Relaxed surfaces of HfTi7N8 (Fm-3m)

Miller indices refer to the conventional cell with roughly a = 8.6 Å. A slab's termination, or an adsorbate's site, needn't be the most stable one. Unless it was free, the lattice is the bulk crystal's, which may come from another functional.

A (100) slab with O added as an adsorbate (Hf2N16OTi14), relaxed in r2SCAN with the first 16 atoms held:
33
Lattice="6.0485 0 0 0 6.0485 0 0 0 21.4495" pbc="T T F"
N 0 0 6.238
N 3.024 3.024 6.218
N 3.024 0 6.263
N 0 3.024 6.263
Ti 1.493 1.493 6.403
Ti 4.556 1.493 6.403
Ti 1.493 4.556 6.403
Ti 4.556 4.556 6.403
Ti 0 0 8.423
Ti 3.024 0 8.423
N 1.488 1.488 8.423
N 4.561 1.488 8.423
Ti 0 3.024 8.423
Hf 3.024 3.024 8.423
N 1.488 4.561 8.423
N 4.561 4.561 8.423
Ti 1.559 1.465 10.521
Ti 4.49 1.465 10.521
Ti 1.559 4.584 10.521
Ti 4.49 4.584 10.521
N 0 0 10.606
N 3.024 0 10.563
N 0 3.025 10.596
N 3.024 3.024 10.611
Ti 0 3.026 12.525
Ti 3.024 3.022 12.564
Hf 0 0.001 12.692
N 1.513 1.561 12.684
N 4.535 1.561 12.684
N 1.513 4.487 12.684
N 4.535 4.487 12.684
Ti 3.024 6.045 13.144
O 3.024 6.046 14.774

A (100) slab with O added as an adsorbate (Hf2N16OTi14), relaxed in r2SCAN with the first 16 atoms held:
33
Lattice="6.0485 0 0 0 6.0485 0 0 0 21.4495" pbc="T T F"
N 1.536 1.536 6.206
N 4.513 1.536 6.206
N 1.536 4.513 6.206
N 4.513 4.513 6.206
Hf 0 0 6.3
Ti 3.024 0 6.399
Ti 0 3.024 6.399
Ti 3.024 3.024 6.381
N 0 0 8.423
N 3.024 0 8.388
Ti 1.512 1.512 8.388
Ti 4.536 1.512 8.388
N 0 3.024 8.388
N 3.024 3.024 8.354
Ti 1.512 4.536 8.388
Ti 4.536 4.536 8.388
Hf 3.048 3.048 10.518
Ti 6.013 3.065 10.493
N 4.56 4.56 10.522
Ti 3.065 6.013 10.493
Ti 6.014 6.014 10.508
N 1.487 1.487 10.585
N 4.561 1.485 10.556
N 1.485 4.561 10.556
Ti 1.502 1.502 12.548
N 2.99 0.005 12.631
Ti 4.559 1.465 12.552
N 0.005 2.99 12.631
Ti 1.465 4.559 12.552
N 0.009 0.009 12.661
N 2.977 2.977 12.699
Ti 4.509 4.509 13.143
O 4.534 4.534 14.765

A (100) slab with O added as an adsorbate (Hf2N16OTi14), relaxed in r2SCAN with the first 16 atoms held:
33
Lattice="6.0485 0 0 0 6.0485 0 0 0 21.4495" pbc="T T F"
N 0 0 6.238
N 3.024 3.024 6.218
N 3.024 0 6.263
N 0 3.024 6.263
Ti 1.493 1.493 6.403
Ti 4.556 1.493 6.403
Ti 1.493 4.556 6.403
Ti 4.556 4.556 6.403
Ti 0 0 8.423
Ti 3.024 0 8.423
N 1.488 1.488 8.423
N 4.561 1.488 8.423
Ti 0 3.024 8.423
Hf 3.024 3.024 8.423
N 1.488 4.561 8.423
N 4.561 4.561 8.423
Ti 1.519 1.436 10.528
Ti 4.536 1.45 10.518
Ti 1.519 4.612 10.528
Ti 4.536 4.598 10.518
N 3.021 0 10.631
N 0.023 3.024 10.556
N 3.007 3.024 10.592
N 0.001 0 10.669
N 4.547 1.653 12.53
Ti 0.025 3.024 12.489
Ti 3.031 3.024 12.519
N 4.547 4.396 12.53
N 1.518 1.525 12.773
N 1.518 4.523 12.773
Ti 3.108 0 12.948
Hf 5.947 0 12.94
O 4.254 0 14.322

A (100) slab with O added as an adsorbate (Hf2N16OTi14), relaxed in HSE06+D4 with the first 16 atoms held:
33
Lattice="6.0485 0 0 0 6.0485 0 0 0 21.4495" pbc="T T F"
N 0 0 6.238
N 3.024 3.024 6.218
N 3.024 0 6.263
N 0 3.024 6.263
Ti 1.493 1.493 6.403
Ti 4.556 1.493 6.403
Ti 1.493 4.556 6.403
Ti 4.556 4.556 6.403
Ti 0 0 8.423
Ti 3.024 0 8.423
N 1.488 1.488 8.423
N 4.561 1.488 8.423
Ti 0 3.024 8.423
Hf 3.024 3.024 8.423
N 1.488 4.561 8.423
N 4.561 4.561 8.423
N 3.024 0 10.547
Ti 1.574 1.439 10.468
Ti 4.475 1.439 10.468
Ti 1.574 4.61 10.468
Ti 4.475 4.61 10.468
N 0 0 10.552
N 0 3.024 10.568
N 3.024 3.024 10.586
Ti 0 3.024 12.448
Ti 3.024 3.024 12.495
Hf 0 0 12.627
N 1.512 1.57 12.617
N 4.536 1.57 12.617
N 1.512 4.478 12.617
N 4.536 4.478 12.617
Ti 3.024 0 13.058
O 3.024 0 14.674
